Relaxed structures from a DFT study of the aqueous equilibrium [Y(HO2)2(H2O)5]⁺ + HO2⁻ ⇌ [Y(HO2)3(H2O)3] + 2 H2O; ligand, in any protonation state: peroxide

They can include metastable forms and fragments. Learned potentials proposed many of the starting structures.

A dissolved species (13 H, 11 O and 1 Y atoms, singlet), relaxed in B3LYP-D4 in a continuum of water:
25
pbc="F F F"
Y 0.097 -0.143 -0.256
O 1.103 0.555 -2.183
O 0.854 1.937 -2.596
O 2.314 -0.166 0.47
O 2.368 -0.229 1.937
O -0.773 1.709 2.298
O 0.366 1.393 1.444
O 1.511 -2.042 -1.197
O -1.399 -1.623 -1.477
O 0.289 -1.899 1.47
O -2.046 -0.213 0.996
O -1.33 1.605 -1.181
H 1.543 2.439 -2.128
H 1.689 0.468 2.148
H -1.006 2.614 2.027
H 2.212 -1.682 -0.603
H 1.825 -1.871 -2.099
H -2.244 -1.881 -1.077
H -1.009 -2.444 -1.818
H -0.431 -1.887 2.119
H 1.082 -1.554 1.944
H -2.827 0.047 0.484
H -1.869 0.54 1.614
H -1.642 2.28 -0.56
H -0.677 2.05 -1.777

A dissolved species (9 H, 9 O and 1 Y atoms, singlet), relaxed in B3LYP-D4 in a continuum of water:
19
pbc="F F F"
Y 0.184 0.01 -0.315
O 0.757 0.856 -2.324
O 2.042 0.28 -1.884
O -0.141 2.399 0.253
O 1.128 1.796 0.701
O 0.279 -2.073 -1.215
O -0.772 -2.255 -0.192
O 1.889 -0.984 1.114
O -1.109 -0.007 1.782
O -2.039 0.324 -1.241
H 2.572 1.06 -1.642
H 0.123 2.954 -0.502
H -0.341 -2.802 0.488
H 2.017 -1.945 1.068
H 1.856 -0.769 2.059
H -1.317 0.86 2.164
H -1.95 -0.489 1.77
H -2.491 1.157 -1.031
H -2.687 -0.373 -1.054

A dissolved species (7 H, 8 O and 1 Y atoms, singlet), relaxed in B3LYP-D4 in a continuum of water:
16
pbc="F F F"
Y 0.388 -0.07 -0.3
O 2.171 -0.993 1.06
O 2.589 0.034 0.081
O -0.863 1.703 -1.354
O 0.54 1.573 -1.805
O -0.646 -1.43 -2.026
O 0.494 -2.055 -1.323
O 0.24 1.457 1.588
O -1.499 -0.937 0.95
H 2.271 -0.545 1.919
H -1.382 1.386 -2.115
H -0.294 -1.242 -2.914
H -0.636 1.678 1.942
H 0.798 1.288 2.364
H -2.056 -0.318 1.448
H -2.114 -1.527 0.485

A dissolved species (13 H, 11 O and 1 Y atoms, singlet), relaxed in B3LYP-D4 in a continuum of water:
25
pbc="F F F"
Y 0.145 -0.043 -0.088
O 2.118 -0.873 0.727
O 3.332 -0.52 -0.012
O 0.774 2.123 -0.481
O 0.277 3.134 0.452
O -2.479 -0.156 1.744
O -2.111 0.109 0.352
O -0.384 -1.806 1.586
O -1.187 0.448 -2.153
O 0.081 1.08 2.105
O 1.686 -0.025 -2.014
O -0.191 -2.191 -1.25
H 0.223 -1.868 2.339
H -0.804 0.923 2.475
H 1.781 0.845 -2.431
H -0.696 -2.836 -0.73
H -0.982 1.329 -2.506
H -0.589 3.378 0.08
H 3.811 -1.365 -0.053
H -3.41 -0.425 1.678
H 2.526 -0.174 -1.51
H -2.13 0.485 -1.92
H -1.225 -1.44 1.946
H 0.071 2.012 1.774
H -0.634 -2.147 -2.112

A dissolved species (9 H, 9 O and 1 Y atoms, singlet), relaxed in B3LYP-D4 in a continuum of water:
19
pbc="F F F"
Y 0.213 -0.25 0.315
O -1.809 0.138 -0.676
O -1.896 -0.411 -2.032
O 0.029 -2.477 0.437
O -0.744 -2.048 1.619
O 1.783 0.144 1.879
O 2.59 -0.435 0.787
O 1.02 1.881 -0.596
O 0.746 -0.796 -1.98
O -1 1.183 1.853
H -2.375 -1.248 -1.902
H -1.669 -2.224 1.369
H 3.093 0.325 0.444
H 1.115 2.606 0.042
H 0.535 2.261 -1.346
H -0.171 -0.724 -2.344
H 1.285 -0.16 -2.476
H -1.97 1.147 1.815
H -0.775 1.087 2.793

A dissolved species (11 H, 10 O and 1 Y atoms, singlet), relaxed in B3LYP-D4 in a continuum of water:
22
pbc="F F F"
Y 0.139 0.176 -0.313
O 1.883 -2.1 0.926
O 1.221 -1.882 -0.366
O 0.5 0.05 -2.712
O -0.283 1.218 -2.266
O 2.456 0.966 -0.477
O 2.069 0.556 0.884
O -0.442 -0.875 1.833
O -2.242 0.797 0.056
O -0.04 2.459 0.605
O -1.284 -1.772 -1.086
H -0.397 -0.326 2.631
H 0.502 2.627 1.392
H -2.771 0.791 -0.758
H -0.544 -2.343 -0.777
H -0.162 -0.527 -3.132
H 2.528 1.935 -0.411
H 2.268 -1.194 1.069
H -0.946 2.71 0.846
H -2.04 -1.989 -0.52
H 0.311 -1.503 1.901
H -2.723 0.223 0.674

A dissolved species (7 H, 8 O and 1 Y atoms, singlet), relaxed in B3LYP-D4 in a continuum of water:
16
pbc="F F F"
Y 0.389 -0.072 -0.308
O 2.17 -0.996 1.052
O 2.587 0.038 0.079
O -0.868 1.699 -1.361
O 0.531 1.565 -1.818
O -0.669 -1.443 -2.014
O 0.504 -2.048 -1.349
O 0.24 1.456 1.58
O -1.491 -0.947 0.944
H 2.264 -0.552 1.914
H -1.392 1.378 -2.117
H -0.349 -1.247 -2.913
H -0.627 1.622 1.985
H 0.856 1.352 2.323
H -1.978 -0.362 1.546
H -2.168 -1.444 0.457

A dissolved species with 12 outer waters (33 H, 21 O and 1 Y atoms, singlet), relaxed in B3LYP-D4 in a continuum of water:
55
pbc="F F F"
Y 0.231 -0.036 -0.54
O 1.482 0.526 -2.369
O 2.505 -0.054 -1.497
O -0.123 2.424 -0.415
O 0.877 1.903 0.52
O 0.367 -2.25 -1.263
O -0.821 -2.226 -0.403
O 1.549 -0.844 1.312
O -1.636 0.173 1.02
O -1.426 0.236 -2.241
H 2.976 0.743 -1.123
H 0.422 2.853 -1.137
H -0.582 -2.76 0.41
H 1.928 -1.728 1.097
H 0.949 -0.99 2.083
H -1.971 1.089 1.196
H -2.41 -0.384 0.782
H -2.379 0.374 -2.017
H -1.379 -0.533 -2.861
O 2.181 -3.346 0.362
H 1.586 -3.03 -0.375
H 3.023 -3.598 -0.045
O 3.415 2.186 -0.297
H 3.981 1.981 0.462
H 2.486 2.209 0.064
O -0.235 -3.595 1.839
H -0.252 -2.844 2.47
H 0.709 -3.727 1.629
O 0.142 2.777 2.899
H 0.584 3.623 3.065
H 0.477 2.462 2.003
O 0.299 0.904 4.875
H 0.305 1.616 4.187
H 1.222 0.819 5.158
O 1.41 3.182 -2.461
H 1.576 2.197 -2.507
H 2.244 3.558 -2.14
O -3.506 -1.629 0.026
H -2.738 -2.102 -0.354
H -4.006 -2.286 0.532
O -4.058 0.562 -1.545
H -4.136 1.328 -0.956
H -4.045 -0.217 -0.947
O -0.805 -2.023 -3.688
H -0.073 -1.621 -4.208
H -0.366 -2.234 -2.821
O -0.44 -1.125 3.179
H -0.971 -0.623 2.52
H -0.187 -0.463 3.868
O -2.23 2.806 1.394
H -1.675 2.942 0.599
H -1.576 2.924 2.116
O 1.404 -0.665 -4.749
H 2.183 -1.23 -4.854
H 1.511 -0.234 -3.852
